Relaxed structures from a DFT study of interstitial H in amorphous In-Ga-Zn oxide (In:Ga:Zn = 1:4:1)

They can include metastable forms and reference structures, such as a clean host or a free molecule. Learned potentials proposed many of the starting structures, and made any amorphous part.

A periodic cell (Ga48HIn12O102Zn12, charge +1), relaxed in HSE06:
175
Lattice="13.0809 0 0 0 13.0809 0 0 0 13.0809" pbc="T T T"
O 4.38 8.402 0.129
Ga 1.234 11.018 0.24
O 9.161 1.871 0.448
O 9.296 8.465 0.648
O 2.125 12.619 0.601
O 12.787 1.808 0.727
O 1.417 7.151 0.782
O 3.338 3.715 1.066
Ga 4.9 4.685 1.117
O 4.651 11.248 1.182
O 7.904 12.829 1.165
O 9.319 5.105 1.31
O 11.834 8.397 1.437
Zn 6.55 11.412 1.368
In 6.776 1.712 1.494
O 6.437 3.833 1.476
O 12.482 5.711 1.5
Ga 11.306 12.118 1.458
O 12.963 11.469 1.561
O 1.895 9.944 1.692
Ga 4.939 7.926 1.774
O 6.754 8.197 1.822
Ga 10.231 9.049 2.142
Ga 9.871 1.959 2.166
Ga 10.945 5.013 2.196
O 4.536 6.162 2.211
Ga 0.268 7.314 2.209
O 10.265 10.836 2.308
Ga 1.909 13.059 2.349
Ga 3.498 10.508 2.375
O 10.573 0.347 2.518
O 3.26 1.258 2.509
Ga 12.854 2.288 2.455
O 11.194 3.186 2.534
Zn 7.846 4.476 2.577
Ga 2.825 3.008 2.669
Zn 8.895 12.129 2.766
O 8.312 2.486 2.941
Zn 0.338 10.188 2.988
O 1.074 3.411 3.068
O 0.437 0.685 3.232
O 6.042 0.778 3.201
O 4.295 9.021 3.164
O 7.2 10.749 3.235
Ga 7.402 8.906 3.351
O 3.059 11.975 3.451
O 1.755 6.306 3.588
O 9.192 8.522 3.552
Ga 3.513 5.76 3.728
O 0.137 8.356 3.718
Ga 4.388 0.244 3.808
O 10.77 5.704 3.907
O 3.699 3.926 4.013
O 7.829 5.623 4.079
Zn 7.308 1.625 4.449
Zn 9.269 6.855 4.45
Zn 0.8 4.579 4.575
O 8.5 12.642 4.613
O 0.034 11.228 4.653
Ga 0.015 13.063 4.899
O 6.353 3.283 5.022
O 6.617 8.549 4.997
Ga 7.085 11.469 4.955
O 4.429 6.514 5.133
Ga 1.121 7.517 5.072
In 4.488 8.63 5.224
O 3.969 1.256 5.295
O 12.283 3.512 5.311
O 5.457 12.196 5.258
Ga 10.954 4.709 5.432
O 11.498 0.713 5.484
Ga 7.407 4.671 5.538
Ga 4.635 2.939 5.596
Ga 9.772 0.3 5.72
O 2.496 8.57 5.737
O 8.642 1.747 5.942
H 9.016 2.642 5.867
O 0.932 5.903 5.968
O 1.036 0.804 6.21
O 9.233 4.228 6.18
Ga 0.241 10.321 6.226
O 8.977 7.401 6.364
O 7.807 10.529 6.43
Ga 7.62 8.673 6.555
Ga 4.969 0.22 6.689
O 0.17 8.532 6.7
O 3.773 4.112 6.78
Ga 4.624 5.739 6.778
O 11.458 5.854 6.792
In 12.588 2.207 6.932
O 6.477 5.441 6.922
O 4.746 9.692 7.024
O 1.627 11.219 7.016
O 5.361 1.929 7.278
O 11.885 10.66 7.361
O 9.718 12.577 7.386
Ga 0.169 5.576 7.632
Ga 10.191 6.821 7.636
Zn 2.032 8.227 7.646
Ga 3.334 10.725 7.58
O 3.686 12.509 7.696
Ga 1.788 13.009 7.725
O 0.643 3.794 7.829
Ga 8.174 11.685 7.86
O 6.829 12.916 7.894
Ga 9.404 3.707 8.008
O 4.124 6.861 8.099
Ga 11.364 12.153 8.15
O 12.42 0.568 8.234
O 6.969 8.139 8.199
In 2.599 3.382 8.319
Ga 6.722 1.608 8.443
O 10.944 2.878 8.42
Zn 12.151 9.021 8.356
In 7.334 6.177 8.644
O 1.575 6.611 8.641
O 7.865 3.049 8.653
O 10.396 8.253 8.74
O 2.135 1.475 8.759
O 9.367 5.501 8.77
In 4.995 8.695 8.956
O 2.825 9.568 8.964
O 12.296 6.151 9.214
O 8.587 10.653 9.299
O 1.583 12.201 9.676
Ga 3.184 6.294 9.756
O 0.311 9.006 9.835
In 11.335 1.315 9.877
O 3.218 4.44 9.961
Ga 9.434 9.134 10.018
O 11.07 12.215 9.958
O 6.147 1.819 10.204
O 6.463 5.298 10.188
Ga 0.504 7.196 10.202
O 5.389 10.141 10.327
Ga 1.504 10.423 10.344
Ga 1.689 0.823 10.447
Zn 7.045 3.495 10.492
In 11.035 5.377 10.575
O 4.57 7.334 10.562
O 0.038 1.609 10.9
In 7.235 10.705 10.912
O 9.684 1.344 11.092
O 8.037 8.71 11.102
O 2.006 6.777 11.214
O 10.764 9.585 11.246
Ga 11.482 11.285 11.449
Ga 5.945 0.525 11.48
Ga 5.671 6.278 11.53
O 7.584 12.679 11.483
O 4.59 12.404 11.607
O 2.726 1.697 11.69
O 11.33 3.662 11.747
O 9.818 6.499 11.743
O 8.413 4.073 11.762
O 12.467 6.708 11.764
O 0.159 11.041 11.796
In 3.066 3.71 11.973
O 2.437 10.027 11.96
Ga 9.701 2.854 12.091
Ga 12.963 2.753 12.319
O 1.018 4.207 12.334
In 4.538 10.391 12.274
O 4.67 5.031 12.405
Ga 8.978 0.13 12.599
In 11.022 8.021 12.605
Zn 2.594 8.06 12.596
O 7.044 6.677 12.731
Ga 8.573 5.622 12.763
O 10.557 12.203 12.812
O 6.773 10.164 12.916
Zn 3.684 0.454 12.97
O 5.489 1.422 13.031
Ga 0.525 5.838 12.975
Ga 7.588 8.499 13.053

A periodic cell (Ga48HIn12O102Zn12, charge +1), relaxed in r2SCAN:
175
Lattice="13.0809 0 0 0 13.0809 0 0 0 13.0809" pbc="T T T"
O 5.436 1.4 0.061
O 4.402 8.392 0.078
Ga 1.238 11.008 0.234
O 9.136 1.909 0.433
O 12.752 1.804 0.642
O 2.12 12.63 0.605
O 9.305 8.532 0.666
O 1.435 7.154 0.762
O 3.326 3.726 0.998
Ga 4.902 4.697 1.073
O 4.655 11.254 1.192
O 7.902 12.85 1.176
O 9.3 5.114 1.345
Zn 6.555 11.427 1.368
O 6.431 3.854 1.492
O 12.476 5.729 1.488
O 11.863 8.449 1.481
O 12.945 11.439 1.528
Ga 11.305 12.136 1.453
In 6.775 1.727 1.563
Ga 4.959 7.95 1.736
O 1.905 9.952 1.7
O 6.771 8.228 1.815
O 4.519 6.189 2.147
Ga 9.861 2 2.155
Ga 10.942 5.04 2.209
Ga 0.303 7.299 2.22
Ga 10.24 9.087 2.171
O 10.265 10.88 2.349
Ga 12.83 2.262 2.381
Ga 3.504 10.515 2.392
Ga 1.949 13.055 2.364
O 10.586 0.39 2.498
O 11.204 3.206 2.505
O 3.279 1.275 2.561
Ga 2.777 3.015 2.569
Zn 7.835 4.505 2.602
Zn 8.895 12.175 2.78
Zn 0.301 10.138 2.935
O 8.321 2.52 2.976
O 1.044 3.4 3.02
O 4.295 9.011 3.148
O 0.422 0.66 3.164
O 7.186 10.791 3.247
O 6.083 0.831 3.304
Ga 7.402 8.939 3.355
O 1.706 6.293 3.545
O 3.092 11.989 3.488
O 9.192 8.559 3.579
Ga 3.484 5.84 3.653
O 0.128 8.34 3.739
Ga 4.428 0.258 3.866
O 3.706 3.979 3.864
O 10.769 5.73 3.917
O 7.78 5.687 4.067
Zn 0.76 4.576 4.526
Zn 9.262 6.875 4.453
Zn 7.427 1.674 4.564
O 0.045 11.18 4.603
O 8.477 12.727 4.615
Ga 0.026 13.011 4.829
O 6.612 8.578 5
Ga 7.072 11.524 4.962
O 6.391 3.28 5.12
O 4.424 6.522 5.073
Ga 1.095 7.497 5.104
In 4.49 8.657 5.224
Ga 4.579 3.103 5.301
O 12.276 3.551 5.304
O 5.432 12.222 5.314
O 11.511 0.652 5.444
O 4.081 1.349 5.353
Ga 10.936 4.753 5.474
Ga 7.449 4.721 5.554
O 2.49 8.575 5.713
Ga 9.767 0.332 5.756
O 1 5.839 5.964
O 1.074 0.806 6.086
O 8.715 1.78 6.1
O 9.22 4.409 6.227
Ga 0.224 10.264 6.178
O 8.982 7.433 6.358
O 7.819 10.566 6.414
Ga 7.631 8.7 6.552
O 3.835 4.106 6.693
Ga 4.638 5.765 6.732
O 0.186 8.476 6.689
Ga 4.931 0.25 6.752
In 12.573 2.114 6.81
O 11.517 5.953 6.766
O 6.48 5.497 6.917
O 4.712 9.753 7.017
O 1.535 11.206 7.048
O 11.825 10.57 7.278
Ga 9.234 2.951 7.432
O 9.758 12.582 7.424
Ga 0.179 5.621 7.624
Ga 10.178 6.81 7.643
Zn 2.089 8.223 7.635
Ga 3.276 10.766 7.58
O 5.171 1.873 7.695
O 3.578 12.557 7.676
Ga 1.608 13.022 7.732
O 0.552 3.764 7.862
Ga 8.198 11.688 7.859
O 6.803 12.897 7.908
O 4.077 6.901 8.022
Ga 11.422 12.075 8.111
O 12.615 0.413 8.174
O 10.878 2.571 8.154
O 6.96 8.18 8.191
In 3.504 2.933 8.397
Zn 12.183 8.99 8.354
Ga 6.712 1.504 8.638
In 7.409 6.2 8.632
O 1.568 6.626 8.621
O 2.043 1.554 8.719
O 7.89 2.913 8.659
O 10.431 8.274 8.738
H 0.611 3.515 8.794
O 9.39 5.655 8.881
In 4.992 8.717 8.935
O 2.815 9.586 8.968
O 12.341 6.054 9.257
O 8.605 10.664 9.302
Ga 3.185 6.242 9.674
O 1.594 12.211 9.699
In 11.327 1.26 9.788
O 0.314 8.99 9.846
O 3.292 4.369 9.869
O 11.1 12.199 9.919
Ga 9.443 9.12 10.014
O 6.429 5.289 10.125
Ga 0.497 7.164 10.215
O 5.378 10.169 10.315
Ga 1.5 10.417 10.344
Ga 1.675 0.845 10.424
O 6.133 1.881 10.359
Zn 7.129 3.544 10.46
In 10.841 5.438 10.483
O 4.549 7.321 10.508
O 0.024 1.691 10.796
In 7.238 10.719 10.902
O 9.71 1.342 11.079
O 8.026 8.707 11.09
O 2.031 6.686 11.188
O 10.752 9.608 11.253
Ga 11.482 11.293 11.447
Ga 5.68 6.291 11.485
O 7.586 12.71 11.482
Ga 5.947 0.537 11.595
O 2.752 1.711 11.635
O 4.578 12.423 11.612
O 11.309 3.719 11.681
O 8.452 4.127 11.74
O 9.815 6.559 11.834
O 12.47 6.767 11.765
O 0.163 11.057 11.785
In 3.043 3.75 11.921
O 2.432 10.004 11.964
Ga 9.716 2.87 12.062
Ga 12.902 2.8 12.252
O 0.998 4.219 12.304
In 4.535 10.399 12.271
O 4.678 5.041 12.363
Zn 2.624 8.009 12.539
Ga 8.984 0.157 12.602
In 11.055 8.063 12.638
O 7.024 6.689 12.731
Ga 8.567 5.647 12.803
O 10.553 12.218 12.804
O 6.78 10.189 12.914
Zn 3.65 0.468 12.966
Ga 0.503 5.854 12.95
Ga 7.605 8.517 13.042

A periodic cell (Ga48HIn12O102Zn12, charge +1), relaxed in HSE06:
175
Lattice="13.0809 0 0 0 13.0809 0 0 0 13.0809" pbc="T T T"
O 5.444 1.373 0.069
O 4.381 8.4 0.09
Ga 1.237 11.034 0.235
O 9.178 1.894 0.414
O 12.758 1.843 0.622
O 2.121 12.65 0.621
O 9.295 8.524 0.657
O 1.412 7.155 0.771
O 3.321 3.718 1.002
Ga 4.89 4.693 1.082
O 4.662 11.244 1.178
O 7.9 12.86 1.175
O 9.298 5.114 1.355
Zn 6.562 11.418 1.356
Ga 11.289 12.112 1.443
O 6.404 3.839 1.517
O 12.466 5.717 1.496
O 11.83 8.417 1.48
O 12.916 11.4 1.5
In 6.754 1.719 1.577
Ga 4.949 7.95 1.737
O 1.914 9.988 1.703
O 6.758 8.222 1.813
Ga 9.866 1.984 2.141
O 4.505 6.189 2.149
Ga 10.936 5.023 2.223
Ga 0.27 7.296 2.216
Ga 10.219 9.075 2.165
O 10.244 10.864 2.332
Ga 12.84 2.261 2.364
Ga 3.519 10.523 2.388
Ga 1.988 13.074 2.38
O 10.588 0.375 2.483
O 11.205 3.19 2.503
O 3.291 1.296 2.607
Ga 2.777 3.026 2.582
Zn 7.83 4.494 2.603
Zn 8.891 12.171 2.777
O 8.321 2.503 2.949
Zn 0.318 10.148 2.937
O 1.044 3.388 3.03
O 0.433 0.654 3.145
O 4.298 9.017 3.15
O 7.177 10.785 3.249
O 6.088 0.833 3.316
Ga 7.385 8.935 3.353
O 3.125 11.999 3.484
O 1.707 6.28 3.563
O 9.171 8.546 3.565
Ga 3.483 5.843 3.664
O 0.135 8.337 3.727
Ga 4.444 0.266 3.896
O 3.707 3.985 3.877
O 10.758 5.712 3.929
O 7.783 5.665 4.079
Zn 0.748 4.574 4.537
Zn 9.254 6.871 4.455
Zn 7.437 1.685 4.559
O 0.061 11.191 4.599
O 8.49 12.702 4.615
Ga 0.027 13.021 4.815
O 6.599 8.584 4.999
Ga 7.076 11.521 4.962
O 6.394 3.281 5.141
O 4.424 6.524 5.081
Ga 1.092 7.497 5.098
In 4.482 8.653 5.221
Ga 4.584 3.11 5.308
O 12.263 3.557 5.327
O 5.451 12.239 5.33
O 11.515 0.643 5.441
O 4.102 1.356 5.379
Ga 10.926 4.756 5.497
Ga 7.449 4.721 5.571
Ga 9.774 0.313 5.745
O 2.491 8.56 5.704
O 0.969 5.851 5.971
O 1.065 0.812 6.08
O 8.731 1.765 6.079
O 9.215 4.395 6.243
Ga 0.235 10.277 6.173
O 8.97 7.442 6.362
O 7.804 10.563 6.421
Ga 7.612 8.699 6.552
O 3.852 4.105 6.707
Ga 4.637 5.772 6.74
O 0.194 8.494 6.679
Ga 4.945 0.253 6.774
In 12.568 2.109 6.808
O 11.496 5.962 6.782
O 6.477 5.502 6.927
O 4.695 9.737 7.015
O 1.551 11.217 7.03
O 11.847 10.588 7.273
Ga 9.232 2.921 7.421
O 9.76 12.562 7.408
Ga 0.163 5.631 7.632
Ga 10.167 6.836 7.65
Zn 2.092 8.214 7.63
Ga 3.278 10.767 7.581
O 5.162 1.865 7.74
O 3.584 12.553 7.673
Ga 1.622 13.028 7.715
O 0.508 3.773 7.869
Ga 8.197 11.686 7.856
O 6.81 12.903 7.91
O 4.059 6.9 8.024
O 10.869 2.539 8.142
Ga 11.426 12.083 8.101
O 12.616 0.418 8.168
O 6.934 8.171 8.183
Zn 12.193 9.002 8.341
In 3.51 2.942 8.406
In 7.399 6.209 8.636
O 1.556 6.625 8.628
Ga 6.711 1.496 8.66
O 2.05 1.567 8.697
O 7.897 2.892 8.65
O 10.429 8.31 8.722
H 0.598 3.525 8.793
O 9.379 5.704 8.901
In 4.976 8.713 8.936
O 2.815 9.592 8.963
O 12.329 6.084 9.265
O 8.591 10.674 9.308
Ga 3.174 6.244 9.68
O 1.604 12.224 9.687
In 11.335 1.255 9.779
O 0.321 9.005 9.841
O 3.289 4.369 9.875
O 11.116 12.2 9.91
Ga 9.459 9.148 10.013
O 6.448 5.279 10.124
Ga 0.496 7.183 10.218
O 5.383 10.138 10.33
Ga 1.504 10.433 10.344
Ga 1.671 0.861 10.396
O 6.174 1.864 10.384
Zn 7.159 3.539 10.452
In 10.841 5.454 10.479
O 4.566 7.294 10.494
O 0.024 1.705 10.777
In 7.232 10.703 10.905
O 9.724 1.339 11.063
O 8.054 8.719 11.091
O 2.031 6.714 11.184
O 10.768 9.613 11.258
Ga 11.495 11.3 11.44
Ga 5.682 6.264 11.48
O 7.597 12.684 11.496
Ga 5.968 0.521 11.61
O 2.75 1.722 11.608
O 11.31 3.725 11.645
O 4.6 12.411 11.606
O 8.459 4.114 11.76
O 12.471 6.785 11.772
O 0.177 11.087 11.774
In 3.039 3.752 11.925
O 9.831 6.542 11.851
Ga 9.731 2.862 12.045
O 2.43 10.024 11.965
Ga 12.905 2.819 12.227
O 1.002 4.236 12.3
In 4.532 10.391 12.27
O 4.676 5.03 12.371
Ga 8.992 0.155 12.599
Zn 2.602 8.025 12.556
In 11.041 8.065 12.635
O 7.033 6.683 12.712
Ga 8.575 5.639 12.809
O 10.554 12.211 12.793
Zn 3.644 0.46 12.923
O 6.775 10.172 12.906
Ga 0.487 5.861 12.955
Ga 7.602 8.508 13.033

A periodic cell (Ga48HIn12O102Zn12, charge +1), relaxed in r2SCAN:
175
Lattice="13.0809 0 0 0 13.0809 0 0 0 13.0809" pbc="T T T"
O 5.463 1.428 0.024
O 4.37 8.409 0.174
Ga 1.216 11.02 0.232
O 9.131 1.89 0.429
O 12.606 1.741 0.563
O 2.092 12.614 0.626
O 9.266 8.577 0.657
O 1.38 7.107 0.876
O 3.419 3.653 1.054
Ga 4.941 4.682 1.111
O 4.649 11.292 1.207
O 7.916 12.833 1.17
O 6.512 3.869 1.43
O 9.302 5.106 1.389
Zn 6.555 11.44 1.374
Ga 11.276 12.075 1.445
In 6.795 1.721 1.544
O 11.745 8.305 1.495
O 12.886 11.308 1.492
O 1.93 9.921 1.669
Ga 4.96 7.9 1.803
O 6.764 8.215 1.842
Ga 9.866 1.959 2.153
O 12.591 5.553 2.163
O 4.531 6.14 2.224
Ga 0.119 7.301 2.204
Ga 10.172 9.054 2.194
Ga 12.831 2.153 2.292
Ga 10.873 4.986 2.355
Ga 3.525 10.484 2.395
O 10.246 10.84 2.38
Ga 1.994 13.015 2.396
O 10.59 0.345 2.489
O 3.375 1.177 2.484
O 11.216 3.141 2.527
Ga 2.899 2.924 2.638
Zn 7.828 4.484 2.663
Zn 8.888 12.163 2.791
O 1.117 3.208 2.881
O 8.332 2.503 2.978
Zn 0.373 10.163 2.963
O 0.419 0.568 3.122
O 4.309 9 3.188
O 6.127 0.789 3.283
O 7.184 10.803 3.261
Ga 7.375 8.958 3.377
O 3.095 11.928 3.512
O 9.151 8.531 3.61
O 0.215 8.341 3.717
Ga 4.473 0.204 3.846
Ga 3.589 5.69 3.778
O 1.805 6.167 3.785
Zn 0.444 4.693 3.893
O 3.806 3.854 3.959
O 10.544 5.689 4.024
O 7.638 5.655 4.122
Zn 9.093 6.863 4.522
Zn 7.432 1.656 4.565
O 0.056 11.196 4.606
O 8.504 12.726 4.631
Ga 0.037 13.036 4.837
O 6.63 8.597 5.042
Ga 7.091 11.535 4.987
Ga 1.185 7.54 5.081
O 6.381 3.224 5.17
O 12.352 3.696 5.223
O 4.467 6.518 5.16
O 3.974 1.26 5.288
In 4.522 8.653 5.264
O 5.435 12.199 5.304
O 11.539 0.734 5.424
Ga 10.916 4.755 5.542
Ga 4.607 2.955 5.587
Ga 7.423 4.659 5.614
Ga 9.803 0.362 5.75
O 2.528 8.595 5.769
O 1.1 0.824 6.084
O 8.757 1.812 6.075
H 1.826 5.377 6.105
O 1.063 5.967 6.197
Ga 0.22 10.275 6.178
O 9.204 4.434 6.301
O 8.949 7.434 6.423
O 7.818 10.598 6.459
Ga 7.628 8.739 6.614
Ga 4.868 0.243 6.724
O 3.667 4.194 6.692
O 0.19 8.483 6.663
In 12.653 2.217 6.784
Ga 4.655 5.763 6.822
O 11.546 5.942 6.831
O 6.461 5.417 7.001
O 4.725 9.735 7.062
O 1.527 11.195 7.064
O 11.806 10.593 7.248
O 5.12 1.97 7.432
O 9.761 12.619 7.422
Ga 9.237 2.936 7.457
Ga 3.267 10.731 7.594
Ga 10.179 6.811 7.676
Zn 2.052 8.182 7.68
O 3.58 12.511 7.692
Ga 1.615 13.008 7.731
O 0.674 3.758 7.838
Ga 0.108 5.512 7.796
Ga 8.173 11.774 7.883
O 6.766 12.96 7.908
O 12.621 0.439 8.133
O 10.916 2.628 8.135
O 4.028 6.89 8.091
Ga 11.427 12.102 8.094
O 6.932 8.162 8.224
In 2.686 3.305 8.308
Zn 12.156 9.016 8.316
Ga 6.559 1.625 8.516
O 7.854 2.941 8.633
In 7.415 6.19 8.667
O 10.411 8.308 8.725
O 2.128 1.441 8.762
O 1.538 6.627 8.773
O 9.392 5.667 8.918
In 4.97 8.7 8.971
O 2.792 9.557 8.989
O 12.268 6.091 9.334
O 8.577 10.702 9.304
O 1.585 12.175 9.709
In 11.393 1.29 9.763
Ga 3.154 6.276 9.795
O 0.266 9.022 9.834
O 11.129 12.211 9.903
O 3.21 4.423 9.969
Ga 9.417 9.155 9.997
O 6.444 5.289 10.174
O 6.078 1.902 10.293
Ga 0.416 7.23 10.252
O 5.364 10.151 10.342
Ga 1.49 10.413 10.349
Ga 1.714 0.791 10.458
Zn 7.141 3.519 10.458
In 10.778 5.387 10.53
O 4.516 7.329 10.584
O 0.07 1.653 10.811
In 7.218 10.739 10.911
O 9.765 1.326 11.068
O 8.016 8.722 11.092
O 10.743 9.607 11.235
O 1.956 6.783 11.341
Ga 11.478 11.296 11.427
Ga 5.931 0.565 11.536
Ga 5.668 6.273 11.516
O 7.577 12.729 11.473
O 4.597 12.413 11.638
O 2.751 1.622 11.72
O 11.342 3.701 11.676
O 8.503 4.109 11.721
O 12.46 6.75 11.85
O 0.152 11.034 11.78
O 9.779 6.534 11.876
In 3.155 3.612 11.973
O 2.428 10.023 11.98
Ga 9.759 2.835 12.069
Ga 12.941 2.789 12.237
In 4.541 10.395 12.293
O 1.091 4.165 12.363
O 4.657 5.049 12.408
Ga 8.985 0.144 12.586
In 10.985 8.062 12.616
Ga 0.836 5.926 12.688
Ga 8.539 5.599 12.845
O 7.014 6.678 12.758
Zn 2.538 8.172 12.78
O 10.528 12.17 12.798
O 6.75 10.183 12.923
Ga 7.573 8.512 13.043
Zn 3.702 0.41 13.056

A periodic cell (Ga48HIn12O102Zn12, charge +1), relaxed in HSE06:
175
Lattice="13.0809 0 0 0 13.0809 0 0 0 13.0809" pbc="T T T"
O 5.481 1.4 0.023
O 4.344 8.417 0.194
Ga 1.22 11.05 0.226
O 9.163 1.873 0.409
O 12.619 1.781 0.542
O 2.1 12.634 0.633
O 9.253 8.567 0.652
O 1.346 7.107 0.88
O 3.402 3.651 1.067
Ga 4.923 4.675 1.127
O 4.659 11.275 1.194
O 7.918 12.835 1.17
O 9.291 5.098 1.402
Zn 6.565 11.425 1.361
Ga 11.268 12.054 1.434
O 6.476 3.845 1.463
O 11.714 8.287 1.493
O 12.876 11.291 1.471
In 6.778 1.708 1.556
O 1.941 9.946 1.658
Ga 4.946 7.895 1.81
O 6.747 8.205 1.841
Ga 9.868 1.941 2.136
O 12.563 5.552 2.203
O 4.518 6.135 2.237
Ga 0.082 7.294 2.201
Ga 10.149 9.044 2.19
Ga 12.839 2.155 2.273
Ga 10.854 4.963 2.377
Ga 3.538 10.488 2.387
O 10.239 10.825 2.365
Ga 2.02 13.032 2.4
O 10.594 0.331 2.469
O 3.381 1.196 2.518
O 11.213 3.123 2.523
Ga 2.897 2.935 2.664
Zn 7.813 4.47 2.67
Zn 8.891 12.156 2.788
O 1.112 3.203 2.891
O 8.333 2.484 2.953
Zn 0.383 10.168 2.954
O 0.43 0.571 3.106
O 4.307 9.002 3.193
O 6.129 0.788 3.292
O 7.184 10.791 3.262
Ga 7.356 8.949 3.374
O 3.12 11.935 3.497
O 9.129 8.519 3.598
O 0.222 8.34 3.7
Ga 3.59 5.683 3.802
O 1.808 6.153 3.818
Ga 4.479 0.213 3.861
Zn 0.43 4.687 3.893
O 3.795 3.854 3.991
O 10.521 5.665 4.041
O 7.636 5.642 4.135
Zn 9.085 6.86 4.526
Zn 7.438 1.668 4.561
O 0.083 11.21 4.596
O 8.518 12.702 4.63
Ga 0.04 13.047 4.822
O 6.614 8.597 5.041
Ga 7.103 11.524 4.985
Ga 1.184 7.548 5.071
O 6.382 3.234 5.166
O 12.336 3.702 5.248
O 4.458 6.514 5.185
O 3.979 1.253 5.306
In 4.513 8.644 5.265
O 5.457 12.202 5.309
O 11.542 0.722 5.42
Ga 4.625 2.936 5.628
Ga 7.417 4.662 5.63
Ga 10.902 4.757 5.566
Ga 9.809 0.344 5.742
O 2.528 8.591 5.758
O 1.088 0.836 6.079
O 8.767 1.793 6.064
H 1.786 5.398 6.095
O 1.041 5.996 6.211
Ga 0.246 10.296 6.167
O 9.194 4.418 6.319
O 8.935 7.439 6.427
O 7.819 10.583 6.459
O 0.2 8.508 6.649
Ga 7.607 8.731 6.613
Ga 4.89 0.23 6.725
O 3.692 4.168 6.744
In 12.643 2.215 6.78
Ga 4.649 5.755 6.844
O 11.521 5.955 6.843
O 6.456 5.415 7.017
O 1.555 11.215 7.044
O 4.711 9.718 7.063
O 11.839 10.622 7.231
O 5.204 1.939 7.398
Ga 9.24 2.909 7.449
O 9.773 12.596 7.407
Ga 3.277 10.74 7.603
Ga 10.165 6.837 7.683
Zn 2.054 8.185 7.672
O 3.598 12.516 7.694
Ga 1.641 13.026 7.711
O 0.637 3.781 7.84
Ga 0.084 5.538 7.8
Ga 8.195 11.752 7.882
O 6.793 12.924 7.936
O 12.628 0.454 8.132
O 10.915 2.604 8.123
O 4.01 6.888 8.1
Ga 11.444 12.118 8.083
O 6.907 8.146 8.217
In 2.619 3.358 8.333
Zn 12.162 9.038 8.291
Ga 6.594 1.587 8.526
O 7.883 2.903 8.644
O 2.144 1.466 8.738
In 7.402 6.193 8.676
O 10.415 8.341 8.71
O 1.524 6.641 8.782
O 9.38 5.715 8.94
In 4.959 8.694 8.973
O 2.794 9.568 8.987
O 12.256 6.123 9.336
O 8.581 10.699 9.316
O 1.601 12.198 9.695
In 11.402 1.288 9.756
Ga 3.138 6.294 9.809
O 0.268 9.055 9.819
O 11.151 12.212 9.892
O 3.173 4.443 9.991
Ga 9.441 9.173 10.003
O 6.451 5.272 10.172
Ga 0.407 7.269 10.245
O 6.104 1.871 10.293
Ga 1.496 10.438 10.345
Ga 1.715 0.817 10.429
Zn 7.15 3.503 10.448
O 5.374 10.117 10.356
In 10.781 5.406 10.525
O 4.531 7.306 10.579
O 0.077 1.683 10.786
In 7.218 10.719 10.91
O 9.781 1.319 11.053
O 8.046 8.725 11.093
O 10.763 9.607 11.246
O 1.945 6.828 11.34
Ga 11.491 11.3 11.419
Ga 5.952 0.544 11.538
Ga 5.667 6.241 11.513
O 7.589 12.7 11.483
O 11.332 3.709 11.641
O 4.618 12.395 11.628
O 2.758 1.639 11.692
O 8.49 4.088 11.744
O 12.459 6.783 11.839
O 0.167 11.071 11.768
O 9.796 6.506 11.902
Ga 9.762 2.826 12.048
In 3.136 3.621 11.989
O 2.427 10.047 11.978
Ga 12.936 2.817 12.211
In 4.543 10.385 12.292
O 1.083 4.193 12.351
O 4.654 5.031 12.42
Ga 8.993 0.137 12.585
In 10.967 8.059 12.619
Ga 0.835 5.956 12.659
O 7.021 6.666 12.74
Zn 2.506 8.212 12.824
O 10.533 12.163 12.788
Ga 8.541 5.582 12.852
O 6.747 10.162 12.912
Zn 3.701 0.406 13.009
Ga 7.569 8.498 13.033
